Relaxed structures: P63/mmc YCuO2(10-10) on Pnma GeS(100)

2 cells of YCuO2(10-10) on 5 of GeS(100), with [1-210] along [010]; the film is strained by +2.4% and −2.9% in the plane and +0.5% along its normal. The learned potential PET-MAD placed the film on the substrate, for up to three pairs of terminations. DFT then relaxed up to 6 Å on each side of the interface, with the rest of the substrate held and the rest of the film rigid, and the same atoms of each slab alone.

The interface (24 Cu, 50 Ge, 48 O, 50 S and 24 Y atoms), relaxed in r2SCAN+rVV10:
196
Lattice="3.6021 0 0 0 22.0465 0 0 0 57.6" pbc="T T F"
Ge 2.701 2.646 7.071
Ge 2.701 7.055 7.071
Ge 2.701 11.465 7.071
Ge 2.701 15.874 7.071
Ge 2.701 20.283 7.071
S 0.903 4.247 7.382
S 0.903 8.656 7.382
S 0.903 13.065 7.382
S 0.903 17.475 7.382
S 0.903 21.884 7.382
S 2.705 2.056 9.413
S 2.705 6.465 9.413
S 2.705 10.875 9.413
S 2.705 15.284 9.413
S 2.705 19.693 9.413
Ge 0.904 0.457 9.714
Ge 0.904 4.867 9.714
Ge 0.904 9.276 9.714
Ge 0.904 13.685 9.714
Ge 0.904 18.095 9.714
Ge 2.702 3.83 12.436
Ge 2.702 8.239 12.436
Ge 2.702 12.649 12.436
Ge 2.702 17.058 12.436
Ge 2.702 21.468 12.436
S 0.9 2.235 12.731
S 0.9 6.644 12.731
S 0.9 11.054 12.731
S 0.9 15.463 12.731
S 0.9 19.872 12.731
S 2.702 0.03 14.801
S 2.702 4.44 14.801
S 2.702 8.849 14.801
S 2.702 13.258 14.801
S 2.702 17.668 14.801
Ge 0.9 1.626 15.096
Ge 0.9 6.035 15.096
Ge 0.9 10.444 15.096
Ge 0.9 14.854 15.096
Ge 0.9 19.263 15.096
Ge 2.702 2.784 17.695
Ge 2.702 7.193 17.695
Ge 2.702 11.602 17.695
Ge 2.702 16.012 17.695
Ge 2.702 20.421 17.695
S 0.9 4.379 17.991
S 0.9 8.788 17.991
S 0.9 13.198 17.991
S 0.9 17.607 17.991
S 0.9 22.016 17.991
S 2.702 2.174 20.06
S 2.702 6.584 20.06
S 2.702 10.993 20.06
S 2.702 15.402 20.06
S 2.702 19.811 20.06
Ge 0.9 0.579 20.356
Ge 0.9 4.988 20.356
Ge 0.9 9.398 20.356
Ge 0.9 13.807 20.356
Ge 0.9 18.216 20.356
Ge 2.702 3.83 22.955
Ge 2.702 8.239 22.955
Ge 2.702 12.649 22.955
Ge 2.702 17.058 22.955
Ge 2.702 21.468 22.955
S 0.9 2.235 23.25
S 0.9 6.644 23.25
S 0.9 11.054 23.25
S 0.9 15.463 23.25
S 0.9 19.872 23.25
S 2.702 0.03 25.32
S 2.702 4.44 25.32
S 2.702 8.849 25.32
S 2.702 13.258 25.32
S 2.702 17.668 25.32
Ge 0.9 1.626 25.615
Ge 0.9 6.035 25.615
Ge 0.9 10.444 25.615
Ge 0.9 14.854 25.615
Ge 0.9 19.263 25.615
Ge 2.706 20.776 27.614
S 0.905 0.086 28.273
Ge 2.701 2.842 28.301
Ge 2.702 11.792 28.28
S 0.9 4.412 28.449
S 0.901 13.387 28.525
Ge 2.702 16.763 28.837
Ge 2.7 6.987 28.993
S 0.898 8.624 29.102
S 0.901 18.275 29.489
S 2.704 11.22 30.708
S 2.704 2.179 30.797
S 2.704 15.609 30.93
Ge 0.903 13.972 30.989
Ge 0.903 0.523 31.083
Ge 0.904 4.566 31.225
Ge 0.903 9.717 31.221
S 2.705 6.313 31.417
Ge 0.903 18.48 31.905
S 2.704 20.044 31.937
O 0.902 0.718 33.159
O 0.905 4.336 33.322
Cu 0.903 2.519 33.432
O 0.903 11.676 33.444
Cu 0.904 13.46 33.478
O 0.906 15.234 33.615
Y 2.706 5.342 34.231
Y 2.708 16.276 34.212
Y 2.703 21.811 34.216
Y 2.704 10.82 34.276
O 0.905 6.256 35.249
O 0.902 20.897 35.23
O 0.902 9.779 35.337
O 0.907 17.346 35.286
Cu 0.904 19.112 35.321
Cu 0.904 8.023 35.379
Cu 2.705 2.54 36.113
O 2.703 0.755 36.22
O 2.707 4.33 36.205
Cu 2.706 13.57 36.223
O 2.703 11.772 36.271
O 2.708 15.366 36.262
Y 0.906 5.271 37.287
Y 0.902 10.818 37.306
Y 0.907 16.326 37.273
Y 0.902 21.842 37.284
O 2.707 6.242 38.279
Cu 2.705 8.036 38.283
O 2.703 9.824 38.322
O 2.708 17.307 38.315
Cu 2.705 19.093 38.289
O 2.703 20.887 38.288
O 0.901 0.762 39.343
Cu 0.904 2.545 39.34
O 0.907 4.328 39.342
O 0.901 11.785 39.343
Cu 0.904 13.569 39.34
O 0.907 15.352 39.342
Y 2.708 5.301 40.356
Y 2.703 10.813 40.356
Y 2.708 16.324 40.356
Y 2.703 21.836 40.356
O 0.907 6.273 41.369
Cu 0.904 8.057 41.373
O 0.902 9.84 41.371
O 0.907 17.297 41.369
Cu 0.904 19.08 41.373
O 0.902 20.863 41.371
O 2.702 0.762 42.406
Cu 2.705 2.545 42.403
O 2.708 4.328 42.405
O 2.702 11.785 42.406
Cu 2.705 13.569 42.403
O 2.708 15.352 42.405
Y 0.907 5.301 43.419
Y 0.902 10.813 43.419
Y 0.907 16.324 43.419
Y 0.902 21.836 43.419
O 2.708 6.273 44.432
Cu 2.705 8.057 44.436
O 2.703 9.84 44.434
O 2.708 17.297 44.432
Cu 2.705 19.08 44.436
O 2.703 20.863 44.434
O 0.901 0.762 45.47
Cu 0.904 2.545 45.467
O 0.907 4.328 45.468
O 0.901 11.785 45.47
Cu 0.904 13.569 45.467
O 0.907 15.352 45.468
Y 2.709 5.262 46.485
Y 2.702 10.853 46.485
Y 2.709 16.285 46.485
Y 2.702 21.877 46.485
O 0.909 6.27 47.472
Cu 0.904 8.057 47.469
O 0.901 9.844 47.472
O 0.909 17.294 47.472
Cu 0.904 19.081 47.469
O 0.901 20.867 47.472
O 2.702 0.759 48.546
Cu 2.709 2.545 48.456
O 2.714 4.329 48.544
O 2.702 11.783 48.546
Cu 2.709 13.568 48.456
O 2.714 15.353 48.544
Y 0.906 5.484 49.526
Y 0.898 10.63 49.526
Y 0.906 16.507 49.526
Y 0.898 21.653 49.526
O 2.707 6.258 50.483
Cu 2.708 8.054 50.46
O 2.699 9.849 50.479
O 2.707 17.281 50.483
Cu 2.708 19.077 50.46
O 2.699 20.873 50.479

The strained slab of P63/mmc YCuO2(10-10) alone (24 Cu, 48 O and 24 Y atoms), relaxed in r2SCAN+rVV10:
96
Lattice="3.6021 0 0 0 22.0465 0 0 0 30.24" pbc="T T F"
O 0.906 0.714 6.537
O 0.905 4.299 6.541
O 0.906 11.739 6.537
O 0.905 15.323 6.539
Cu 0.905 2.507 6.555
Cu 0.905 13.531 6.553
Y 2.706 5.074 7.489
Y 2.707 10.968 7.489
Y 2.706 16.097 7.49
Y 2.706 21.989 7.489
O 0.905 6.241 8.465
Cu 0.905 8.021 8.542
O 0.905 9.802 8.466
O 0.904 17.263 8.465
Cu 0.905 19.044 8.542
O 0.905 20.825 8.467
O 2.705 0.724 9.537
Cu 2.706 2.51 9.542
O 2.707 4.296 9.538
O 2.705 11.747 9.538
Cu 2.706 13.533 9.545
O 2.706 15.319 9.539
Y 0.906 5.309 10.526
Y 0.904 10.733 10.526
Y 0.906 16.333 10.526
Y 0.904 21.758 10.526
O 2.707 6.24 11.547
Cu 2.706 8.021 11.542
O 2.704 9.802 11.547
O 2.707 17.264 11.548
Cu 2.706 19.045 11.542
O 2.704 20.826 11.547
O 0.901 0.726 12.574
Cu 0.905 2.509 12.571
O 0.907 4.292 12.573
O 0.901 11.749 12.574
Cu 0.905 13.532 12.571
O 0.907 15.315 12.573
Y 2.708 5.265 13.587
Y 2.703 10.776 13.587
Y 2.708 16.288 13.587
Y 2.703 21.8 13.587
O 0.907 6.237 14.6
Cu 0.904 8.021 14.604
O 0.902 9.804 14.602
O 0.907 17.26 14.6
Cu 0.904 19.044 14.604
O 0.902 20.827 14.602
O 2.702 0.726 15.638
Cu 2.706 2.509 15.635
O 2.709 4.292 15.636
O 2.702 11.749 15.638
Cu 2.706 13.532 15.635
O 2.709 15.315 15.636
Y 0.907 5.265 16.651
Y 0.902 10.776 16.65
Y 0.907 16.288 16.651
Y 0.902 21.8 16.65
O 2.708 6.237 17.663
Cu 2.706 8.021 17.667
O 2.703 9.804 17.665
O 2.708 17.26 17.663
Cu 2.706 19.044 17.667
O 2.703 20.827 17.665
O 0.901 0.726 18.701
Cu 0.905 2.509 18.698
O 0.907 4.292 18.699
O 0.901 11.749 18.701
Cu 0.905 13.532 18.698
O 0.907 15.315 18.699
Y 2.709 5.226 19.716
Y 2.702 10.817 19.716
Y 2.709 16.249 19.716
Y 2.702 21.84 19.716
O 0.909 6.234 20.704
Cu 0.905 8.021 20.701
O 0.901 9.807 20.704
O 0.909 17.257 20.704
Cu 0.905 19.044 20.701
O 0.901 20.831 20.704
Cu 2.709 2.509 21.687
Cu 2.709 13.532 21.687
O 2.702 0.723 21.777
O 2.714 4.293 21.775
O 2.702 11.746 21.777
O 2.714 15.316 21.775
Y 0.906 5.448 22.757
Y 0.898 10.594 22.757
Y 0.906 16.471 22.757
Y 0.898 21.617 22.757
O 2.707 6.222 23.714
Cu 2.709 8.018 23.691
O 2.699 9.813 23.71
O 2.707 17.245 23.714
Cu 2.709 19.041 23.691
O 2.699 20.836 23.71
